Relaxed structures from a DFT study of F on O's site at the inversion domain boundary of the type IDB* on (10-10) in ZnO (P63mc)

They can include metastable forms and reference structures, such as a clean host or a free molecule. Learned potentials proposed many of the starting structures, and made any amorphous part.

A guest at one site (FO143Zn144, charge +1), relaxed in r2SCAN:
288
Lattice="9.7068 0 0 0 10.4233 0 0 0 33.7427" pbc="T T T"
O 3.243 3.198 0.874
O 6.471 3.197 0.87
O 9.698 3.198 0.874
Zn 3.249 5.182 0.852
Zn 6.471 5.177 0.856
Zn 9.693 5.182 0.852
O 3.237 8.395 0.871
O 6.471 8.407 0.872
O 9.705 8.395 0.871
Zn 3.25 10.365 0.859
Zn 6.471 10.382 0.86
Zn 9.692 10.365 0.859
Zn 1.618 2.492 1.604
O 1.617 0.573 1.819
O 4.852 0.582 1.813
O 8.09 0.582 1.813
Zn 4.864 2.552 1.785
Zn 8.078 2.552 1.785
O 1.617 5.778 1.802
O 4.854 5.796 1.809
O 8.088 5.796 1.809
Zn 1.617 7.78 1.779
Zn 4.859 7.774 1.795
Zn 8.083 7.774 1.795
F 1.618 3.181 3.676
O 4.847 3.199 3.658
O 8.095 3.199 3.658
Zn 4.864 5.185 3.671
Zn 8.078 5.185 3.671
Zn 1.618 5.374 3.68
O 1.618 8.371 3.673
O 4.855 8.396 3.672
O 8.087 8.396 3.672
Zn 1.617 10.352 3.679
Zn 4.865 10.367 3.672
Zn 8.077 10.367 3.672
O 0.006 0.577 4.608
O 3.229 0.577 4.608
O 6.471 0.598 4.606
Zn 6.471 2.57 4.598
O 3.242 5.786 4.618
O 6.471 5.798 4.613
O 9.7 5.786 4.618
Zn 3.252 7.785 4.618
Zn 6.471 7.775 4.613
Zn 9.69 7.785 4.618
Zn 3.388 2.498 4.697
Zn 9.555 2.498 4.696
O 0.006 3.219 6.472
O 3.228 3.219 6.472
O 6.471 3.215 6.457
Zn 3.237 5.206 6.522
Zn 6.471 5.2 6.504
Zn 9.704 5.206 6.522
O 3.236 8.417 6.474
O 6.471 8.431 6.469
O 9.705 8.417 6.474
Zn 0 10.39 6.52
Zn 3.235 10.39 6.52
Zn 6.471 10.412 6.501
O 1.617 0.591 7.401
O 4.851 0.605 7.394
O 8.09 0.605 7.394
Zn 1.618 2.616 7.412
Zn 4.865 2.634 7.414
Zn 8.077 2.634 7.414
O 1.617 5.8 7.408
O 4.856 5.8 7.408
O 8.085 5.8 7.408
Zn 1.617 7.831 7.405
Zn 4.86 7.833 7.403
Zn 8.081 7.833 7.403
Zn 1.617 0.638 9.391
Zn 4.853 0.641 9.383
Zn 8.089 0.641 9.383
O 1.617 2.667 9.358
O 4.853 2.671 9.358
O 8.088 2.671 9.358
Zn 1.617 5.856 9.396
Zn 4.854 5.855 9.393
Zn 8.087 5.855 9.393
O 1.617 7.881 9.357
O 4.854 7.881 9.355
O 8.088 7.881 9.355
O 3.237 0.038 10.279
O 6.471 0.04 10.277
O 9.704 0.038 10.28
Zn 0 3.271 10.287
Zn 3.234 3.271 10.287
Zn 6.471 3.272 10.289
O 3.236 5.249 10.284
O 6.471 5.25 10.286
O 9.706 5.249 10.284
Zn 3.236 8.481 10.283
Zn 6.471 8.483 10.283
Zn 9.705 8.481 10.283
O -0.001 2.644 12.146
O 3.235 2.644 12.146
O 6.471 2.643 12.147
O -0.001 7.856 12.145
O 3.235 7.856 12.145
O 6.471 7.857 12.145
Zn 3.236 0.669 12.167
Zn 6.471 0.669 12.165
Zn 9.706 0.669 12.167
Zn -0.001 5.882 12.17
Zn 3.235 5.882 12.17
Zn 6.471 5.883 12.171
O 1.617 0.035 13.077
O 4.853 0.035 13.077
O 8.088 0.035 13.077
Zn 1.617 3.268 13.09
Zn 4.853 3.268 13.09
Zn 8.089 3.268 13.09
O 1.617 5.246 13.079
O 4.853 5.246 13.08
O 8.088 5.246 13.08
Zn 1.617 8.48 13.088
Zn 4.853 8.48 13.089
Zn 8.089 8.48 13.089
O 1.617 2.637 14.947
O 4.853 2.637 14.948
O 8.089 2.637 14.948
O 1.617 7.849 14.946
O 4.853 7.849 14.947
O 8.089 7.849 14.947
Zn 1.617 0.66 14.957
Zn 4.853 0.66 14.957
Zn 8.088 0.66 14.957
Zn 1.617 5.872 14.958
Zn 4.853 5.872 14.959
Zn 8.089 5.872 14.959
O 0 0.03 15.879
O 3.235 0.03 15.879
O 6.471 0.03 15.879
Zn 0 3.264 15.887
Zn 3.235 3.264 15.887
Zn 6.471 3.264 15.888
O 0 5.242 15.88
O 3.235 5.242 15.88
O 6.471 5.242 15.88
Zn 0 8.476 15.887
Zn 3.235 8.476 15.887
Zn 6.471 8.476 15.887
O 0 2.636 17.749
O 3.235 2.636 17.749
O 6.471 2.636 17.749
O 0 7.848 17.748
O 3.235 7.848 17.748
O 6.471 7.848 17.749
Zn 0 0.658 17.752
Zn 3.235 0.658 17.752
Zn 6.471 0.658 17.753
Zn 0 5.87 17.753
Zn 3.235 5.87 17.753
Zn 6.471 5.87 17.753
O 1.617 0.032 18.681
O 4.853 0.032 18.681
O 8.089 0.032 18.681
Zn 1.617 3.266 18.683
Zn 4.853 3.266 18.683
Zn 8.089 3.266 18.683
O 1.617 5.243 18.681
O 4.853 5.243 18.681
O 8.089 5.243 18.681
Zn 1.617 8.478 18.682
Zn 4.853 8.478 18.683
Zn 8.089 8.478 18.683
Zn 1.617 0.663 20.55
Zn 8.089 0.663 20.55
Zn 1.617 5.875 20.55
Zn 4.853 5.875 20.55
Zn 8.089 5.875 20.55
Zn 4.853 0.663 20.55
O 1.617 2.641 20.55
O 4.853 2.641 20.55
O 8.089 2.641 20.55
O 1.617 7.853 20.55
O 4.853 7.853 20.55
O 8.089 7.853 20.55
O 0 0.039 21.482
O 3.235 0.039 21.482
O 6.471 0.039 21.482
Zn 0 3.276 21.473
Zn 3.235 3.276 21.473
Zn 6.471 3.276 21.473
O 0 5.251 21.481
O 3.235 5.251 21.481
O 6.471 5.251 21.481
Zn 0 8.488 21.473
Zn 3.235 8.488 21.473
Zn 6.471 8.488 21.473
O 0 2.646 23.347
O 3.235 2.646 23.347
O 6.471 2.646 23.348
O 0 7.858 23.348
O 3.235 7.858 23.348
O 6.471 7.858 23.348
Zn 0 0.666 23.353
Zn 3.235 0.666 23.353
Zn 6.471 0.666 23.354
Zn 0 5.878 23.353
Zn 3.235 5.878 23.353
Zn 6.471 5.878 23.353
O 1.617 0.066 24.27
O 4.853 0.066 24.27
O 8.089 0.066 24.27
Zn 1.617 3.25 24.251
Zn 4.853 3.25 24.25
Zn 8.089 3.25 24.25
O 1.617 5.277 24.268
O 4.853 5.277 24.268
O 8.089 5.277 24.268
Zn 1.617 8.462 24.252
Zn 4.853 8.462 24.251
Zn 8.089 8.462 24.251
Zn 1.617 0.032 26.23
Zn 4.853 0.033 26.23
Zn 8.089 0.033 26.23
O 1.617 3.215 26.227
O 4.852 3.215 26.226
O 8.09 3.215 26.226
Zn 1.617 5.245 26.228
Zn 4.853 5.245 26.228
Zn 8.089 5.245 26.228
O 1.617 8.427 26.227
O 4.853 8.427 26.227
O 8.089 8.427 26.227
Zn 0 2.61 27.125
Zn 3.235 2.61 27.125
Zn 6.471 2.609 27.121
O 0 5.841 27.15
O 3.235 5.841 27.15
O 6.471 5.842 27.148
Zn 0 7.822 27.125
Zn 3.235 7.822 27.125
Zn 6.471 7.822 27.124
O 0 0.63 27.153
O 3.235 0.63 27.153
O 6.471 0.629 27.152
O 0.001 3.223 29.017
O 3.234 3.223 29.017
O 6.471 3.224 29.012
Zn 0 5.198 29.005
Zn 3.235 5.198 29.005
Zn 6.471 5.199 29.003
O 0 8.435 29.016
O 3.235 8.435 29.016
O 6.471 8.436 29.015
Zn 0 10.409 29.009
Zn 3.235 10.409 29.009
Zn 6.471 10.41 29.009
Zn 1.618 2.591 29.929
Zn 4.855 2.592 29.923
Zn 8.087 2.592 29.923
O 1.618 5.825 29.948
O 4.853 5.827 29.945
O 8.088 5.827 29.945
Zn 1.617 7.803 29.929
Zn 4.854 7.805 29.927
Zn 8.088 7.805 29.927
O 1.618 0.614 29.954
O 4.853 0.614 29.952
O 8.089 0.614 29.952
O 1.617 3.207 31.823
O 4.858 3.214 31.811
O 8.083 3.214 31.811
Zn 1.618 5.186 31.796
Zn 4.857 5.192 31.795
Zn 8.085 5.192 31.795
O 1.617 8.421 31.817
O 4.853 8.422 31.815
O 8.089 8.422 31.815
Zn 1.617 10.397 31.804
Zn 4.853 10.398 31.802
Zn 8.088 10.398 31.802
Zn 3.249 2.576 32.709
Zn 6.471 2.575 32.727
Zn 9.693 2.576 32.709
O 0 5.807 32.746
O 3.235 5.806 32.746
O 6.471 5.813 32.749
Zn 3.237 7.785 32.723
Zn 6.471 7.791 32.73
Zn 9.705 7.785 32.723
O 0.001 0.601 32.759
O 3.234 0.601 32.759
O 6.471 0.599 32.753

A guest at one site (FO143Zn144, charge +1), relaxed in r2SCAN:
288
Lattice="9.7068 0 0 0 10.4233 0 0 0 33.7427" pbc="T T T"
Zn 3.39 10.31 0.78
Zn 9.553 10.31 0.78
O 3.243 3.169 0.866
O 6.472 3.181 0.87
O 9.701 3.169 0.867
Zn 3.252 5.172 0.861
Zn 6.472 5.161 0.865
Zn 9.691 5.171 0.861
O 0.006 8.386 0.877
O 3.23 8.386 0.877
O 6.471 8.405 0.878
Zn 6.472 10.38 0.878
F 1.618 0.57 1.809
O 4.848 0.585 1.825
O 8.095 0.585 1.825
Zn 4.865 2.57 1.816
Zn 8.078 2.57 1.816
Zn 1.618 2.759 1.807
O 1.618 5.759 1.811
O 4.856 5.782 1.811
O 8.087 5.782 1.811
Zn 1.618 7.739 1.807
Zn 4.865 7.753 1.815
Zn 8.078 7.752 1.815
O 1.618 3.174 3.683
O 4.855 3.191 3.675
O 8.088 3.191 3.675
Zn 1.618 5.176 3.708
Zn 4.86 5.169 3.692
Zn 8.083 5.169 3.692
O 1.618 8.393 3.665
O 4.852 8.4 3.67
O 8.09 8.4 3.67
Zn 4.865 10.372 3.702
Zn 8.078 10.372 3.702
Zn 1.618 10.314 3.883
O 3.244 0.596 4.61
O 6.471 0.595 4.614
O 9.698 0.596 4.61
Zn 3.25 2.576 4.627
Zn 6.472 2.57 4.622
Zn 9.693 2.576 4.627
O 3.238 5.793 4.613
O 6.471 5.804 4.611
O 9.705 5.793 4.613
Zn 3.249 7.759 4.618
Zn 6.471 7.776 4.617
Zn 9.693 7.759 4.618
O 0 3.218 6.475
O 3.236 3.218 6.475
O 6.471 3.223 6.472
Zn 3.237 5.199 6.516
Zn 6.471 5.204 6.508
Zn 9.706 5.199 6.516
O 0.001 8.435 6.461
O 3.235 8.435 6.461
O 6.471 8.433 6.468
Zn 3.248 10.413 6.532
Zn 6.471 10.412 6.512
Zn 9.694 10.413 6.532
O 1.618 0.598 7.396
O 4.859 0.604 7.407
O 8.084 0.605 7.407
Zn 1.618 2.63 7.404
Zn 4.858 2.636 7.407
Zn 8.085 2.636 7.407
O 1.618 5.812 7.4
O 4.854 5.812 7.402
O 8.089 5.812 7.402
Zn 1.618 7.84 7.396
Zn 4.854 7.84 7.398
Zn 8.089 7.84 7.398
O 1.618 7.888 9.35
Zn 1.618 0.646 9.386
Zn 4.855 0.65 9.392
Zn 8.087 0.65 9.392
O 1.618 2.672 9.356
O 4.854 2.675 9.359
O 8.089 2.676 9.359
Zn 1.618 5.861 9.384
Zn 4.854 5.86 9.385
Zn 8.089 5.86 9.385
O 4.853 7.887 9.351
O 8.09 7.887 9.351
O 0.001 0.043 10.28
O 3.235 0.043 10.28
O 6.471 0.042 10.284
Zn 0.001 3.277 10.281
Zn 3.235 3.277 10.281
Zn 6.471 3.278 10.284
O 0.001 5.256 10.28
O 3.235 5.256 10.28
O 6.471 5.257 10.281
Zn 0 8.486 10.278
Zn 3.236 8.486 10.278
Zn 6.471 8.486 10.278
O 0 2.649 12.145
O 3.235 2.649 12.145
O 6.471 2.649 12.146
O 0 7.861 12.142
O 3.236 7.861 12.142
O 6.471 7.861 12.143
Zn 0.001 0.675 12.164
Zn 3.235 0.675 12.164
Zn 6.471 0.675 12.167
Zn 0 5.887 12.163
Zn 3.236 5.887 12.163
Zn 6.471 5.887 12.165
O 1.618 0.039 13.077
O 4.853 0.039 13.078
O 8.09 0.039 13.078
Zn 1.618 3.273 13.086
Zn 4.853 3.273 13.086
Zn 8.09 3.273 13.086
O 1.618 5.251 13.077
O 4.853 5.251 13.077
O 8.089 5.251 13.077
Zn 1.618 8.484 13.084
Zn 4.853 8.484 13.084
Zn 8.089 8.484 13.084
O 1.618 2.642 14.946
O 4.853 2.642 14.946
O 8.089 2.642 14.946
O 1.618 7.854 14.944
O 4.853 7.854 14.944
O 8.089 7.854 14.944
Zn 1.618 0.664 14.953
Zn 4.853 0.664 14.954
Zn 8.09 0.664 14.954
Zn 1.618 5.876 14.953
Zn 4.853 5.876 14.953
Zn 8.089 5.876 14.953
O 0 0.034 15.878
O 3.236 0.035 15.878
O 6.471 0.035 15.878
Zn 0 3.269 15.883
Zn 3.236 3.269 15.883
Zn 6.471 3.269 15.883
O 0 5.246 15.878
O 3.236 5.246 15.878
O 6.471 5.246 15.878
Zn 0 8.48 15.882
Zn 3.236 8.48 15.882
Zn 6.471 8.48 15.882
Zn 0 0.662 17.749
Zn 3.236 0.662 17.749
Zn 6.471 0.662 17.748
O 0 2.64 17.747
O 3.236 2.64 17.747
O 6.471 2.64 17.747
Zn 0 5.874 17.748
Zn 3.236 5.874 17.748
Zn 6.471 5.874 17.748
O 0 7.852 17.747
O 3.236 7.852 17.747
O 6.471 7.852 17.746
O 1.618 0.035 18.679
O 4.854 0.035 18.679
O 8.089 0.035 18.679
Zn 1.618 3.27 18.678
Zn 4.854 3.27 18.678
Zn 8.089 3.27 18.678
O 1.618 5.247 18.679
O 4.854 5.247 18.679
O 8.089 5.247 18.679
Zn 1.618 8.481 18.678
Zn 4.854 8.481 18.678
Zn 8.089 8.481 18.678
Zn 1.618 0.666 20.545
Zn 4.854 0.666 20.545
Zn 8.089 0.666 20.545
O 1.618 2.645 20.548
O 4.854 2.645 20.548
O 8.089 2.645 20.548
Zn 1.618 5.878 20.545
Zn 4.854 5.878 20.545
Zn 8.089 5.878 20.545
O 1.618 7.856 20.548
O 4.854 7.856 20.548
O 8.089 7.856 20.548
O 0 0.042 21.48
O 3.236 0.042 21.48
O 6.471 0.042 21.479
Zn 0 3.28 21.467
Zn 3.236 3.28 21.467
Zn 6.471 3.28 21.467
O 0 5.254 21.48
O 3.236 5.254 21.48
O 6.471 5.254 21.479
Zn 0 8.491 21.468
Zn 3.236 8.491 21.468
Zn 6.471 8.491 21.468
Zn 0 0.669 23.348
Zn 3.236 0.669 23.348
Zn 6.471 0.669 23.348
O 0 2.648 23.345
O 3.236 2.648 23.345
O 6.471 2.648 23.345
Zn 0 5.881 23.349
Zn 3.236 5.881 23.349
Zn 6.471 5.881 23.348
O 0 7.86 23.346
O 3.236 7.86 23.346
O 6.471 7.86 23.346
Zn 1.618 3.253 24.245
Zn 4.854 3.253 24.245
Zn 8.089 3.253 24.245
Zn 1.618 8.463 24.247
Zn 4.854 8.463 24.247
Zn 8.089 8.463 24.247
O 1.618 0.068 24.267
O 4.854 0.068 24.267
O 8.089 0.068 24.267
O 1.618 5.28 24.268
O 4.854 5.28 24.267
O 8.089 5.28 24.267
Zn 1.618 0.032 26.224
Zn 4.853 0.033 26.224
Zn 8.09 0.033 26.224
O 1.618 3.215 26.224
O 4.853 3.215 26.223
O 8.09 3.215 26.223
Zn 1.618 5.244 26.226
Zn 4.854 5.245 26.225
Zn 8.089 5.245 26.225
O 1.618 8.426 26.227
O 4.854 8.427 26.226
O 8.089 8.427 26.226
O 0 0.628 27.149
O 3.236 0.628 27.149
O 6.471 0.628 27.148
Zn 0 2.608 27.117
Zn 3.236 2.608 27.117
Zn 6.471 2.609 27.116
Zn 0 7.819 27.121
Zn 3.236 7.819 27.121
Zn 6.471 7.82 27.122
O 0 5.839 27.151
O 3.236 5.839 27.151
O 6.471 5.84 27.15
O 0 3.217 29.013
O 3.236 3.217 29.013
O 6.472 3.219 29.011
Zn -0.001 5.191 29.003
Zn 3.237 5.191 29.003
Zn 6.472 5.194 29.003
O -0.001 8.428 29.018
O 3.237 8.428 29.018
O 6.471 8.429 29.02
Zn 0 10.401 28.999
Zn 3.236 10.401 28.999
Zn 6.472 10.402 28.997
O 1.618 0.605 29.946
O 4.854 0.608 29.944
O 8.089 0.608 29.944
Zn 1.618 2.584 29.918
Zn 4.855 2.587 29.92
Zn 8.088 2.587 29.92
O 1.618 5.815 29.948
O 4.854 5.818 29.95
O 8.089 5.818 29.95
Zn 1.618 7.792 29.923
Zn 4.854 7.795 29.93
Zn 8.089 7.795 29.93
O 1.618 3.193 31.811
O 4.857 3.195 31.812
O 8.087 3.195 31.812
Zn 1.618 5.171 31.794
Zn 4.861 5.174 31.797
Zn 8.082 5.174 31.797
O 1.618 8.404 31.818
O 4.851 8.414 31.823
O 8.092 8.414 31.823
Zn 1.618 10.375 31.784
Zn 4.866 10.389 31.783
Zn 8.078 10.389 31.783
O 0.008 0.589 32.746
O 3.229 0.589 32.746
Zn 3.238 2.573 32.717
Zn 6.472 2.565 32.733
Zn 9.705 2.573 32.717
O 0 5.787 32.748
O 3.237 5.788 32.748
Zn 0.001 7.758 32.722
Zn 3.235 7.758 32.722
Zn 6.472 7.778 32.738
O 6.472 0.583 32.761
O 6.472 5.801 32.753

A guest at one site (FO143Zn144, charge +1), relaxed in r2SCAN:
288
Lattice="9.7068 0 0 0 10.4233 0 0 0 33.7427" pbc="T T T"
F 0 3.174 0.874
O 3.23 3.19 0.858
O 6.476 3.19 0.858
Zn 3.246 5.175 0.867
Zn 6.46 5.175 0.866
Zn 0 5.365 0.875
O 0 8.363 0.872
O 3.237 8.387 0.872
O 6.469 8.387 0.872
Zn 0 10.343 0.875
Zn 3.247 10.357 0.868
Zn 6.459 10.357 0.868
O 1.612 0.569 1.805
O 4.853 0.588 1.805
O 8.095 0.569 1.805
Zn 4.853 2.563 1.805
O 1.624 5.775 1.817
O 4.853 5.787 1.813
O 8.082 5.775 1.816
Zn 1.634 7.777 1.822
Zn 4.853 7.766 1.818
Zn 8.072 7.777 1.822
Zn 1.771 2.492 1.902
Zn 7.936 2.492 1.902
O 1.61 3.199 3.678
O 4.853 3.194 3.664
O 8.096 3.199 3.678
Zn 1.62 5.183 3.711
Zn 4.853 5.176 3.695
Zn 8.087 5.183 3.711
O 1.618 8.398 3.677
O 4.853 8.411 3.672
O 8.088 8.398 3.677
Zn 1.617 10.368 3.706
Zn 4.853 10.389 3.689
Zn 8.089 10.368 3.706
O 0 0.592 4.607
O 3.233 0.602 4.602
O 6.474 0.602 4.602
Zn 0 2.56 4.635
Zn 3.247 2.574 4.636
Zn 6.46 2.574 4.636
O 0 5.805 4.614
O 3.238 5.807 4.613
O 6.468 5.807 4.613
Zn 0 7.78 4.625
Zn 3.242 7.782 4.622
Zn 6.464 7.782 4.622
O 0 3.226 6.473
O 3.236 3.229 6.475
O 6.471 3.229 6.475
Zn 0 5.207 6.516
Zn 3.237 5.211 6.514
Zn 6.47 5.211 6.514
O 0 8.436 6.473
O 3.236 8.439 6.471
O 6.471 8.439 6.471
Zn 0 10.415 6.513
Zn 3.236 10.418 6.505
Zn 6.47 10.418 6.505
O 1.619 0.605 7.398
O 4.853 0.607 7.396
O 8.088 0.605 7.398
Zn 1.618 2.635 7.405
Zn 4.853 2.636 7.407
Zn 8.089 2.635 7.405
O 1.618 5.816 7.403
O 4.853 5.818 7.405
O 8.089 5.816 7.403
Zn 1.619 7.846 7.402
Zn 4.853 7.849 7.403
Zn 8.088 7.846 7.402
Zn 1.618 0.646 9.382
Zn 4.853 0.646 9.381
Zn 8.088 0.646 9.382
O 1.618 2.674 9.357
O 4.853 2.674 9.359
O 8.089 2.674 9.357
Zn 1.618 5.86 9.386
Zn 4.853 5.861 9.387
Zn 8.089 5.86 9.386
O 1.618 7.887 9.356
O 4.853 7.888 9.357
O 8.089 7.887 9.356
O 0 0.044 10.279
O 3.236 0.044 10.279
O 6.471 0.044 10.279
Zn 0 3.276 10.281
Zn 3.235 3.276 10.281
Zn 6.471 3.276 10.281
O 0 5.255 10.281
O 3.235 5.255 10.282
O 6.471 5.255 10.282
Zn 0 8.487 10.28
Zn 3.235 8.488 10.281
Zn 6.471 8.488 10.281
O 0 2.649 12.145
O 3.235 2.649 12.146
O 6.471 2.649 12.146
O 0 7.861 12.145
O 3.235 7.861 12.145
O 6.471 7.861 12.145
Zn 0 0.674 12.161
Zn 3.236 0.675 12.162
Zn 6.471 0.675 12.162
Zn 0 5.887 12.163
Zn 3.235 5.886 12.164
Zn 6.471 5.886 12.164
O 1.618 0.04 13.077
O 4.853 0.04 13.077
O 8.089 0.04 13.077
Zn 1.618 3.273 13.084
Zn 4.853 3.273 13.084
Zn 8.089 3.273 13.084
O 1.618 5.251 13.078
O 4.853 5.251 13.078
O 8.089 5.251 13.078
Zn 1.618 8.485 13.084
Zn 4.853 8.485 13.084
Zn 8.089 8.485 13.084
O 1.618 2.642 14.946
O 4.853 2.642 14.946
O 8.089 2.642 14.946
O 1.618 7.854 14.946
O 4.853 7.854 14.946
O 8.089 7.854 14.946
Zn 1.618 0.664 14.952
Zn 4.853 0.664 14.952
Zn 8.089 0.664 14.952
Zn 1.618 5.876 14.953
Zn 4.853 5.876 14.953
Zn 8.089 5.876 14.953
O 0 0.035 15.878
O 3.235 0.035 15.878
O 6.471 0.035 15.878
Zn 0 3.269 15.881
Zn 3.236 3.269 15.882
Zn 6.471 3.269 15.882
O 0 5.247 15.878
O 3.235 5.247 15.879
O 6.471 5.247 15.879
Zn 0 8.481 15.881
Zn 3.236 8.481 15.881
Zn 6.471 8.481 15.881
Zn 0 0.663 17.747
Zn 3.236 0.663 17.747
Zn 6.471 0.663 17.747
O 0 2.641 17.747
O 3.236 2.641 17.747
O 6.471 2.641 17.747
Zn 0 5.875 17.747
Zn 3.236 5.875 17.747
Zn 6.471 5.875 17.747
O 0 7.853 17.747
O 3.236 7.853 17.747
O 6.471 7.853 17.747
O 1.618 0.036 18.68
O 4.853 0.036 18.68
O 8.089 0.036 18.68
Zn 1.618 3.27 18.676
Zn 4.853 3.27 18.677
Zn 8.089 3.27 18.676
O 1.618 5.248 18.679
O 4.853 5.248 18.68
O 8.089 5.248 18.679
Zn 1.618 8.482 18.677
Zn 4.853 8.482 18.677
Zn 8.089 8.482 18.677
Zn 1.618 0.667 20.545
Zn 4.853 0.667 20.545
Zn 8.089 0.667 20.545
O 1.617 2.645 20.548
O 4.853 2.646 20.549
O 8.089 2.645 20.548
Zn 1.618 5.879 20.544
Zn 4.853 5.879 20.544
Zn 8.089 5.879 20.544
O 1.618 7.857 20.548
O 4.853 7.857 20.549
O 8.089 7.857 20.548
O 0 0.043 21.481
O 3.235 0.044 21.481
O 6.471 0.044 21.481
Zn 0 3.281 21.466
Zn 3.235 3.281 21.466
Zn 6.472 3.281 21.466
O 0 5.255 21.48
O 3.235 5.255 21.48
O 6.471 5.255 21.48
Zn 0 8.492 21.466
Zn 3.235 8.493 21.466
Zn 6.471 8.493 21.466
Zn 0 0.67 23.349
Zn 3.235 0.67 23.349
Zn 6.471 0.67 23.349
O 0 2.65 23.345
O 3.234 2.65 23.345
O 6.472 2.65 23.345
Zn 0 5.882 23.347
Zn 3.235 5.883 23.347
Zn 6.472 5.883 23.347
O 0 7.862 23.346
O 3.235 7.862 23.346
O 6.471 7.862 23.346
Zn 1.617 3.254 24.244
Zn 4.853 3.255 24.24
Zn 8.089 3.254 24.244
Zn 1.617 8.466 24.245
Zn 4.853 8.467 24.244
Zn 8.089 8.466 24.245
O 1.617 0.07 24.271
O 4.853 0.071 24.27
O 8.089 0.07 24.271
O 1.618 5.281 24.267
O 4.853 5.281 24.265
O 8.089 5.281 24.267
Zn 1.617 0.031 26.227
Zn 4.853 0.031 26.227
Zn 8.089 0.031 26.227
O 1.617 3.214 26.225
O 4.853 3.214 26.22
O 8.09 3.214 26.225
Zn 1.618 5.244 26.223
Zn 4.853 5.245 26.221
Zn 8.089 5.244 26.223
O 1.617 8.425 26.225
O 4.853 8.426 26.224
O 8.089 8.425 26.225
Zn 0 2.605 27.117
Zn 3.237 2.605 27.111
Zn 6.469 2.605 27.111
O 3.236 5.838 27.148
O 6.47 5.838 27.148
Zn 0 7.817 27.118
Zn 3.236 7.818 27.117
Zn 6.47 7.818 27.117
O 0 0.625 27.157
O 3.235 0.625 27.155
O 6.472 0.625 27.155
O 0 5.836 27.151
O 0 3.208 29.022
O 3.241 3.215 29.009
O 6.466 3.215 29.009
Zn 0 5.185 29
Zn 3.239 5.191 28.998
Zn 6.467 5.191 28.998
O 0 8.423 29.016
O 3.235 8.424 29.014
O 6.471 8.424 29.014
Zn 0 10.396 29.008
Zn 3.236 10.397 29.006
Zn 6.471 10.397 29.006
Zn 1.631 2.577 29.905
Zn 4.853 2.576 29.923
Zn 8.076 2.577 29.905
O 1.618 5.807 29.945
O 4.853 5.813 29.948
O 8.088 5.807 29.945
Zn 1.619 7.786 29.919
Zn 4.853 7.792 29.926
Zn 8.087 7.786 29.919
O 1.616 0.602 29.958
O 4.853 0.6 29.952
O 8.09 0.602 29.958
O 1.626 3.195 31.816
O 4.853 3.194 31.811
O 8.08 3.195 31.816
Zn 1.631 5.178 31.793
Zn 4.853 5.173 31.797
Zn 8.075 5.178 31.792
O 1.619 8.392 31.812
O 4.853 8.403 31.813
O 8.087 8.392 31.812
Zn 1.631 10.361 31.8
Zn 4.853 10.378 31.801
Zn 8.075 10.361 31.8
Zn 0 2.49 32.547
Zn 3.247 2.548 32.726
Zn 6.46 2.548 32.726
O -0.001 5.774 32.742
O 3.236 5.791 32.75
O 6.47 5.791 32.75
Zn -0.001 7.776 32.72
Zn 3.241 7.769 32.736
Zn 6.465 7.77 32.736
O 0 0.569 32.76
O 3.234 0.577 32.754
O 6.472 0.577 32.754
